Relaxed surfaces of Sm3RhTe2 (C2/m)

Miller indices refer to the conventional cell with roughly a = 7.5 Å, b = 13.0 Å, c = 7.8 Å, beta = 109.0°. A slab's termination, or an adsorbate's site, needn't be the most stable one. Unless it was free, the lattice is the bulk crystal's, which may come from another functional.

A (10-1) slab with N added as an adsorbate (1 N, 6 Rh, 18 Sm and 12 Te atoms), relaxed in RPBE with the first 22 atoms held:
37
Lattice="8.96 0 0 0 13.0186 0 0 0 22.1375" pbc="T T F"
Te 6.828 6.509 6.306
Te 2.371 2.067 6.484
Te 2.49 6.509 6.548
Te 2.371 10.952 6.484
Sm 4.94 0 6.813
Sm 8.753 0 6.753
Rh 6.845 2.176 6.84
Sm 4.804 4.082 6.776
Sm 4.804 8.937 6.776
Rh 6.845 10.843 6.84
Sm 0.05 4.215 7.06
Sm 0.05 8.804 7.06
Sm 6.852 2.344 9.653
Sm 6.852 10.674 9.653
Te 0 0 9.819
Te 4.48 0 9.819
Rh 0 4.344 9.819
Te 4.48 4.47 9.819
Sm 1.884 6.509 9.808
Sm 7.076 6.509 9.83
Te 4.48 8.549 9.819
Rh 0 8.675 9.819
Sm 2.114 2.351 10.034
Sm 2.1 10.663 10.181
N 2.181 9.939 12.373
Sm 0.021 4.311 12.583
Sm 0.15 8.886 12.615
Rh 2.151 2.182 12.789
Sm 4.286 0.285 12.869
Sm 8.909 0.286 12.909
Sm 4.124 4.245 12.881
Sm 4.086 8.922 12.891
Te 6.52 6.546 13.026
Te 6.598 10.956 13.137
Rh 2.103 11.835 13.136
Te 6.58 2.383 13.52
Te 2.126 6.545 13.638

A (10-1) slab (6 Rh, 18 Sm and 12 Te atoms), relaxed in RPBE with the first 22 atoms held:
36
Lattice="8.96 0 0 0 13.0186 0 0 0 22.1375" pbc="T T F"
Te 6.828 6.509 6.306
Te 2.371 2.067 6.484
Te 2.49 6.509 6.548
Te 2.371 10.952 6.484
Sm 4.94 0 6.813
Sm 8.753 0 6.753
Rh 6.845 2.176 6.84
Sm 4.804 4.082 6.776
Sm 4.804 8.937 6.776
Rh 6.845 10.843 6.84
Sm 0.05 4.215 7.06
Sm 0.05 8.804 7.06
Sm 6.852 2.344 9.653
Sm 6.852 10.674 9.653
Te 0 0 9.819
Te 4.48 0 9.819
Rh 0 4.344 9.819
Te 4.48 4.47 9.819
Sm 1.884 6.509 9.808
Sm 7.076 6.509 9.83
Te 4.48 8.549 9.819
Rh 0 8.675 9.819
Sm 2.109 2.342 9.998
Sm 2.111 10.674 10.003
Sm 8.928 4.203 12.581
Sm 8.93 8.818 12.583
Rh 2.124 2.174 12.801
Rh 2.124 10.837 12.801
Sm 4.027 13.013 12.824
Sm 0.21 0.011 12.884
Sm 4.181 4.094 12.858
Sm 4.191 8.921 12.861
Te 6.492 6.501 13.09
Te 6.588 2.067 13.155
Te 6.597 10.956 13.161
Te 2.142 6.509 13.332

A (131) slab with N added as an adsorbate (1 N, 6 Rh, 18 Sm and 12 Te atoms), relaxed in RPBE with the first 22 atoms held:
37
Lattice="9.971 0 0 4.3543 11.7526 0 0 0 22.1719" pbc="T T F"
Te 9.083 6.801 6.31
Te 6.906 0.916 6.509
Te 5.027 4.767 6.548
Te 13.008 8.738 6.539
Sm 0.196 0.003 6.761
Sm 11.938 5.435 6.792
Sm 9.863 9.876 6.77
Sm 3.614 1.748 6.858
Rh 10.952 2.849 6.88
Rh 7.178 10.723 6.859
Sm 8.133 3.786 7.095
Sm 6.099 7.92 7.07
Sm 10.803 3.038 9.715
Sm 7.289 10.546 9.675
Te 0 0 9.836
Te 2.177 5.876 9.836
Sm 8.893 6.735 9.815
Rh 6.258 7.804 9.818
Te 10.371 9.768 9.76
Te 3.954 1.985 9.912
Rh 8.067 3.949 9.854
Sm 5.432 5.017 9.857
Sm 7.025 1.192 10.063
Sm 3.542 8.708 10.098
N 3.725 8.117 12.364
Sm 8.129 3.905 12.576
Sm 5.991 7.96 12.605
Rh 7.062 0.998 12.827
Sm 10.239 10.094 12.835
Sm 4.43 1.969 12.918
Sm 2.446 6.367 12.873
Sm 9.827 0.346 12.953
Rh 12.84 9.846 13.01
Te 9.309 7.027 13.13
Te 1.303 3.197 13.165
Te 7.182 10.922 13.254
Te 5.23 4.98 13.552

A (131) slab (6 Rh, 18 Sm and 12 Te atoms), relaxed in RPBE with the first 22 atoms held:
36
Lattice="9.971 0 0 4.3543 11.7526 0 0 0 22.1719" pbc="T T F"
Te 9.083 6.801 6.31
Te 6.906 0.916 6.509
Te 5.027 4.767 6.548
Te 13.008 8.738 6.539
Sm 0.196 0.003 6.761
Sm 11.938 5.435 6.792
Sm 9.863 9.876 6.77
Sm 3.614 1.748 6.858
Rh 10.952 2.849 6.88
Rh 7.178 10.723 6.859
Sm 8.133 3.786 7.095
Sm 6.099 7.92 7.07
Sm 10.803 3.038 9.715
Sm 7.289 10.546 9.675
Te 0 0 9.836
Te 2.177 5.876 9.836
Sm 8.893 6.735 9.815
Rh 6.258 7.804 9.818
Te 10.371 9.768 9.76
Te 3.954 1.985 9.912
Rh 8.067 3.949 9.854
Sm 5.432 5.017 9.857
Sm 7.035 1.211 10.005
Sm 3.516 8.716 9.973
Sm 8.219 3.827 12.599
Sm 6.168 7.983 12.579
Rh 7.143 1.03 12.822
Rh 3.359 8.913 12.806
Sm 10.705 10.009 12.816
Sm 4.454 1.879 12.905
Sm 2.364 6.301 12.877
Sm 14.125 11.746 12.912
Te 1.32 3.029 13.141
Te 9.277 6.987 13.12
Te 7.42 10.841 13.161
Te 5.233 4.955 13.352
